Relaxed structures from a DFT study of interstitial H in amorphous InGaZnO4 (cooled at 3 K/ps)

They can include metastable forms and reference structures, such as a clean host or a free molecule. Learned potentials proposed many of the starting structures, and made any amorphous part.

A periodic cell (Ga24HIn24O96Zn24, charge -1), relaxed in HSE06:
169
Lattice="12.8775 0 0 0 12.8775 0 0 0 12.8775" pbc="T T T"
O 5.231 4.397 0.329
O 5.479 1.513 0.437
O 10.65 10.637 0.479
O 9.976 0.998 0.571
O 11.169 7.102 0.69
O 1.228 10.173 0.734
O 8.447 8.743 0.801
Zn 9.214 12.051 0.831
Zn 11.76 0.648 0.931
In 3.236 4.818 1.029
O 5.844 8.599 1.059
In 3.459 11.218 1.137
O 10.52 3.869 1.182
Ga 7.542 7.139 1.153
Zn 10.343 8.797 1.237
Zn 12.39 10.773 1.322
In 2.154 8.273 1.449
O 0.618 1.383 1.491
O 5.562 11.614 1.545
Ga 10.707 5.64 1.685
O 3.497 6.723 1.721
Ga 6.081 0.496 1.827
In 8.977 2.473 1.766
O 8.876 5.915 1.784
O 1.422 4.283 1.889
In 7.025 10.129 1.927
Zn 5.974 4.631 2.174
H 8.408 5.181 2.249
O 7.772 0.863 2.349
O 6.447 6.459 2.46
O 8.698 11.182 2.51
O 3.501 9.432 2.623
O 11.852 12.287 2.574
Ga 0.904 2.742 2.703
O 7.542 3.739 2.674
O 0.713 7.554 2.66
O 11.547 9.488 2.781
O 2.569 12.041 2.775
In 4.949 7.832 2.881
Zn 0.845 12.745 2.949
Zn 0.63 5.669 3.022
O 4.216 4.228 3.07
O 5.209 1.138 3.34
O 11.581 5.468 3.263
Ga 4.123 2.513 3.668
In 10.454 11.017 3.676
O 2.336 2.115 3.773
O 9.868 2.624 3.779
Ga 12.809 8.676 3.822
O 6.53 9.124 3.77
Zn 8.118 12.687 3.893
O 12.478 2.775 3.996
Zn 11.225 1.22 4.245
In 8.819 7.934 4.186
In 2.937 10.735 4.296
Ga 10.915 4.144 4.37
In 7.908 3.358 4.638
Zn 3.524 5.367 4.635
O 1.064 9.929 4.629
O 1.65 5.637 4.662
O 6.57 11.832 4.681
O 9.881 12.74 4.736
O 4.663 6.99 4.82
O 0.656 0.177 4.867
O 9.28 4.824 5.04
O 9.428 9.883 5.074
Ga 6.184 10.156 5.252
Ga 2.204 1.115 5.358
In 5.601 0.562 5.477
O 4.402 2.303 5.534
O 12.488 7.936 5.493
O 3.439 12.608 5.538
O 7.586 1.542 5.607
O 6.333 4.572 5.615
O 4.334 10.013 5.671
Ga 6.089 6.404 5.904
Ga 0.993 6.761 5.878
O 11.817 4.383 6.004
O 7.775 7.167 6.026
Zn 12.81 2.785 6.096
O 11.355 1.379 6.39
Zn 3.923 8.226 6.424
O 11.878 10.746 6.401
Ga 0.532 9.5 6.456
In 9.324 0.912 6.645
Ga 5.063 3.636 6.614
O 3.748 4.869 6.582
Zn 8.853 5.591 6.674
O 2.028 8.129 6.652
Ga 10.067 10.405 6.675
In 12.682 12.667 6.718
O 1.43 1.89 6.841
O 6.876 9.928 6.949
O 1.494 11.075 7.246
O 5.382 7.327 7.37
O 0.683 5.892 7.492
In 3.473 11.791 7.49
O 5.598 12.682 7.495
Ga 11.837 5.212 7.623
Zn 7.8 8.35 7.645
O 9.496 11.943 7.582
O 9.606 9.127 7.89
O 5.796 2.782 8.034
Zn 2.528 5.105 8.004
O 10.275 6.105 7.957
O 9.059 2.47 8.121
O 7.729 5.007 8.225
Ga 6.217 11.049 8.23
O 0.039 8.893 8.335
Zn 1.283 7.453 8.73
O 0.157 0.177 8.792
O 3.257 0.503 8.82
Ga 7.431 3.288 8.814
O 4.514 10.492 8.778
Zn 1.717 1.652 8.903
O 11.982 3.825 8.852
O 3.088 6.676 9.146
In 0.514 10.918 9.101
Ga 10.293 3.242 9.237
In 5.249 1.108 9.251
O 2.321 3.679 9.313
In 5.259 6.79 9.319
Ga 8.962 6.088 9.382
O 7.536 7.401 9.415
In 10.995 8.797 9.381
Ga 9.292 11.397 9.386
O 7.433 11.609 9.435
O 11.411 10.917 9.544
O 7.085 2.08 10.237
O 9.259 4.468 10.233
O 5.258 4.871 10.211
O 0.608 6.307 10.254
In 11.877 0.685 10.471
O 10.116 7.223 10.522
O 1.873 10.479 10.512
O 9.912 12.733 10.494
Ga 3.702 3.921 10.561
In 0.55 4.139 10.59
O 9.396 9.916 10.602
Zn 3.784 10.965 10.563
O 10.562 2.302 10.807
O 0.746 2.01 10.853
O 5.083 12.483 10.862
O 4.381 2.275 10.958
Zn 2.586 6.654 11.091
O 4.634 7.296 11.345
In 8.212 8.377 11.298
O 12.283 9.02 11.325
O 6.475 9.551 11.288
Zn 6.767 11.441 11.292
In 8.66 1.162 11.511
Zn 11.027 10.774 11.518
In 12.061 6.905 11.693
O 2.618 4.739 11.853
O 11.953 4.821 11.872
Ga 1.146 9.496 11.864
Zn 5.779 5.762 11.956
Ga 4.364 0.794 12.084
In 10.078 3.956 12.08
Zn 6.289 2.933 12.208
O 12.516 12.569 12.189
O 7.442 6.631 12.252
Ga 5.136 8.815 12.262
O 3.773 10.019 12.339
Zn 1.244 0.879 12.438
O 1.661 7.785 12.358
O 7.754 12.456 12.512
O 8.21 2.954 12.621
O 2.905 0.014 12.762

A periodic cell (Ga24HIn24O96Zn24, charge -1), relaxed in r2SCAN:
169
Lattice="12.8775 0 0 0 12.8775 0 0 0 12.8775" pbc="T T T"
O 5.424 1.508 0.548
O 5.271 4.452 0.47
O 11.162 7.259 0.537
O 10.026 1.184 0.626
O 8.388 8.96 0.567
O 10.624 10.792 0.584
O 1.288 10.329 0.784
Zn 11.781 0.821 1.094
O 9.657 4.548 1.082
In 3.257 4.812 1.096
O 5.881 8.601 1.125
Zn 9.229 12.231 1.071
Zn 10.315 8.93 1.204
Zn 12.412 10.976 1.25
In 3.426 11.264 1.186
Ga 7.582 7.357 1.279
In 2.152 8.333 1.356
O 5.555 11.643 1.53
O 0.687 1.446 1.61
O 3.56 6.791 1.606
In 8.834 2.583 1.713
Ga 10.507 6.026 1.75
In 7.071 10.255 1.833
Ga 6.066 0.517 1.924
O 1.421 4.292 1.904
O 7.851 0.69 2.23
Zn 6.059 4.745 2.295
O 9.218 7.292 2.436
O 6.622 6.523 2.629
O 0.777 7.547 2.619
O 3.525 9.45 2.629
O 8.793 11.05 2.639
O 7.179 3.338 2.74
O 11.87 12.413 2.722
Ga 0.972 2.79 2.835
O 11.619 9.524 2.752
In 4.935 7.832 2.908
O 2.645 12.144 2.851
Zn 0.587 5.688 2.967
O 4.226 4.272 3.123
O 11.545 5.434 3.136
Zn 0.892 12.776 3.059
O 5.205 1.108 3.435
Ga 4.184 2.548 3.725
O 9.852 2.647 3.67
Ga 0 8.686 3.776
O 6.71 9.066 3.763
O 2.384 2.181 3.888
In 10.623 10.945 3.897
Zn 8.112 12.594 3.873
O 12.448 2.781 4.031
Zn 11.201 1.181 4.142
Ga 10.907 4.143 4.311
In 8.532 7.959 4.27
In 2.99 10.776 4.332
In 7.907 3.31 4.646
O 1.577 5.521 4.644
O 1.151 9.894 4.618
O 6.521 11.776 4.605
Zn 3.459 5.329 4.67
O 9.848 12.723 4.682
O 4.657 6.927 4.807
O 9.242 4.898 4.901
O 0.804 0.189 4.973
O 9.51 9.575 5.075
Ga 6.217 10.114 5.238
O 12.514 7.889 5.427
In 5.608 0.504 5.537
Ga 2.313 1.174 5.506
O 7.57 1.465 5.565
O 4.337 2.245 5.62
O 6.267 4.462 5.555
O 4.393 9.904 5.606
O 3.481 12.56 5.667
Ga 6.036 6.261 5.922
Ga 0.976 6.686 5.867
O 7.737 7.042 5.939
O 11.693 4.31 6.034
O 11.805 10.695 5.975
Zn 12.748 2.702 6.136
O 11.379 1.245 6.358
Zn 3.957 8.162 6.406
Ga 0.599 9.433 6.417
In 9.318 0.745 6.577
O 3.768 4.888 6.618
Zn 8.932 5.51 6.637
O 2.08 8.024 6.583
Ga 5.037 3.589 6.671
In 12.688 12.524 6.721
Ga 10.165 10.157 6.79
O 1.45 1.976 6.94
O 6.918 9.834 6.908
O 1.412 11.031 7.273
O 5.45 7.3 7.365
O 9.212 11.725 7.385
O 0.654 5.823 7.499
O 5.695 12.621 7.529
Zn 7.695 8.207 7.642
In 3.422 11.718 7.617
Ga 11.82 5.113 7.673
O 9.571 8.691 7.757
O 9.145 2.409 7.883
O 7.606 4.946 8.031
Zn 2.508 5.038 8.035
O 5.802 2.783 8.087
O 10.203 5.915 8.113
O 0.131 8.805 8.227
Ga 6.318 10.986 8.202
O 11.13 10.602 8.637
Ga 7.55 3.15 8.743
Zn 1.297 7.382 8.749
O 4.612 10.417 8.755
O 0.114 0.053 8.867
O 3.322 0.513 8.858
Zn 1.745 1.618 8.928
O 12.015 3.701 8.87
Ga 10.341 3.016 9.134
O 3.088 6.637 9.156
In 0.34 10.772 9.203
Ga 9.402 11.237 9.245
In 5.349 1.047 9.252
In 5.202 6.782 9.344
In 11.019 8.487 9.299
O 2.402 3.62 9.353
Ga 8.694 5.818 9.354
O 7.434 7.317 9.478
O 7.544 11.344 9.487
O 7.285 1.69 9.949
O 8.958 4.029 9.972
O 5.313 4.891 10.292
O 0.71 6.171 10.308
O 2.071 10.561 10.349
O 9.522 9.671 10.531
O 10.125 12.425 10.529
In 11.998 0.655 10.623
Ga 3.767 3.901 10.597
Zn 3.928 10.919 10.559
In 0.583 4.075 10.662
O 10.53 2.17 10.777
O 0.839 1.978 10.91
O 5.159 12.444 10.907
O 4.598 2.31 11.037
O 9.403 6.28 11.118
O 12.478 9.977 11.075
Zn 2.525 6.667 11.154
In 8.053 8.458 11.29
O 6.301 9.559 11.282
Zn 6.825 11.418 11.314
In 8.727 1.044 11.419
In 11.851 6.85 11.439
O 4.565 7.279 11.42
Zn 10.798 10.793 11.599
O 11.824 4.728 11.806
H 8.607 6.255 11.765
Ga 1.296 9.792 11.837
In 9.866 4.073 11.942
O 2.671 4.709 11.904
Zn 5.708 5.785 12.047
Ga 4.421 0.774 12.1
O 1.564 7.983 12.248
Zn 6.207 2.971 12.412
Ga 5.049 8.785 12.357
O 3.706 10.003 12.41
O 12.578 12.7 12.443
O 8.112 2.845 12.494
O 7.377 6.638 12.467
O 7.916 12.348 12.502
Zn 1.309 0.959 12.599
O 2.941 0.027 12.764

A periodic cell (Ga24HIn24O96Zn24, charge -1), relaxed in HSE06:
169
Lattice="12.8775 0 0 0 12.8775 0 0 0 12.8775" pbc="T T T"
O 5.429 1.501 0.547
O 5.27 4.464 0.475
O 11.138 7.239 0.524
O 10.031 1.179 0.637
O 8.373 8.963 0.581
O 10.635 10.776 0.582
O 1.287 10.327 0.791
Zn 11.789 0.782 1.08
O 9.666 4.531 1.069
In 3.261 4.821 1.11
O 5.87 8.613 1.126
Zn 9.226 12.227 1.053
Zn 10.304 8.917 1.191
In 3.429 11.273 1.185
Ga 7.571 7.366 1.279
Zn 12.405 10.92 1.305
In 2.15 8.334 1.369
O 5.559 11.641 1.546
O 0.69 1.445 1.608
O 3.544 6.787 1.632
In 8.849 2.574 1.708
Ga 10.492 6.014 1.747
In 7.063 10.253 1.838
Ga 6.065 0.516 1.925
O 1.438 4.295 1.924
O 7.845 0.697 2.226
Zn 6.057 4.738 2.306
O 9.202 7.279 2.446
O 6.6 6.53 2.608
O 0.761 7.563 2.614
O 3.522 9.441 2.621
O 8.784 11.054 2.628
O 7.213 3.355 2.735
O 11.883 12.395 2.723
Ga 0.976 2.786 2.83
O 11.613 9.522 2.775
In 4.929 7.831 2.902
O 2.643 12.117 2.856
Zn 0.582 5.699 2.974
O 4.225 4.255 3.128
O 11.537 5.42 3.125
Zn 0.904 12.797 3.068
O 5.216 1.113 3.437
Ga 4.178 2.536 3.733
O 9.863 2.64 3.659
Ga 0.003 8.69 3.794
O 6.721 9.071 3.757
O 2.383 2.163 3.891
In 10.606 10.946 3.892
Zn 8.11 12.599 3.863
O 12.455 2.773 4.024
Zn 11.197 1.175 4.142
Ga 10.912 4.133 4.308
In 8.533 7.98 4.267
In 2.99 10.761 4.327
In 7.915 3.297 4.636
O 1.585 5.556 4.645
O 1.161 9.887 4.635
O 6.529 11.782 4.624
Zn 3.463 5.33 4.675
O 9.844 12.712 4.679
O 4.67 6.925 4.801
O 9.249 4.856 4.92
O 0.804 0.184 4.987
O 9.523 9.572 5.075
Ga 6.216 10.116 5.231
O 12.523 7.894 5.438
In 5.615 0.506 5.539
Ga 2.311 1.163 5.512
O 7.582 1.467 5.563
O 4.354 2.24 5.619
O 6.28 4.464 5.559
O 4.399 9.884 5.563
O 3.482 12.556 5.677
Ga 6.043 6.262 5.918
Ga 0.981 6.694 5.883
O 7.741 7.046 5.921
O 11.711 4.306 6.024
O 11.811 10.691 5.99
Zn 12.744 2.68 6.124
O 11.378 1.222 6.347
Zn 3.963 8.159 6.397
Ga 0.614 9.43 6.435
In 9.322 0.735 6.572
O 3.773 4.871 6.618
Zn 8.924 5.507 6.635
O 2.085 8.027 6.588
Ga 5.052 3.587 6.665
In 12.684 12.509 6.722
Ga 10.177 10.155 6.795
O 1.458 1.978 6.937
O 6.893 9.832 6.907
O 1.413 11.035 7.288
O 5.445 7.276 7.37
O 9.238 11.728 7.389
O 0.647 5.826 7.506
O 5.7 12.643 7.528
Zn 7.704 8.215 7.64
In 3.399 11.753 7.629
Ga 11.816 5.107 7.659
O 9.58 8.692 7.756
O 9.154 2.388 7.881
O 7.612 4.934 8.033
Zn 2.524 5.052 8.043
O 5.81 2.786 8.085
O 10.2 5.898 8.107
O 0.138 8.811 8.237
Ga 6.305 11.003 8.188
Ga 7.563 3.134 8.73
O 4.594 10.457 8.739
O 11.127 10.585 8.656
Zn 1.269 7.367 8.778
O 0.091 0.033 8.858
O 3.329 0.538 8.858
Zn 1.754 1.645 8.926
O 12.006 3.701 8.859
Ga 10.339 3.013 9.129
In 5.351 1.063 9.25
O 3.083 6.646 9.169
In 0.335 10.765 9.212
Ga 9.402 11.233 9.248
Ga 8.69 5.805 9.349
In 5.194 6.78 9.346
In 11.01 8.495 9.308
O 2.402 3.646 9.373
O 7.44 7.312 9.477
O 7.543 11.332 9.463
O 7.291 1.681 9.937
O 8.958 4.011 9.959
O 5.298 4.911 10.303
O 0.701 6.17 10.345
O 2.056 10.599 10.367
O 9.508 9.667 10.542
O 10.126 12.423 10.522
In 11.995 0.661 10.601
Ga 3.764 3.913 10.618
In 0.564 4.08 10.644
Zn 3.917 10.942 10.554
O 10.525 2.156 10.762
O 0.829 1.994 10.884
O 5.156 12.467 10.896
O 4.599 2.322 11.041
O 9.378 6.23 11.123
O 12.486 9.97 11.076
Zn 2.526 6.665 11.171
In 8.038 8.465 11.289
O 6.313 9.576 11.294
Zn 6.824 11.439 11.287
In 8.728 1.046 11.407
In 11.789 6.82 11.413
O 4.584 7.307 11.41
Zn 10.809 10.797 11.594
O 11.798 4.712 11.773
H 8.586 6.254 11.761
Ga 1.295 9.804 11.845
In 9.849 4.062 11.934
O 2.688 4.72 11.93
Ga 4.424 0.786 12.095
Zn 5.699 5.807 12.056
O 1.629 8.016 12.258
Zn 6.21 2.975 12.439
Ga 5.051 8.81 12.355
O 3.731 10.047 12.407
O 12.578 12.722 12.404
O 8.119 2.835 12.489
O 7.375 6.664 12.462
O 7.923 12.357 12.478
Zn 1.306 0.958 12.582
O 2.951 0.051 12.78
